Relaxed crystal structures

Sc2Ge3 (Immm), relaxed in r2SCAN:
{"group": "Immm", "cell": {"a": 3.837, "b": 6.293, "c": 7.821}, "sites": [["Sc", "4i", 0, 0, 0.273], ["Ge", "2b", 0, 0.5, 0.5], ["Ge", "4g", 0, 0.3018, 0]]}
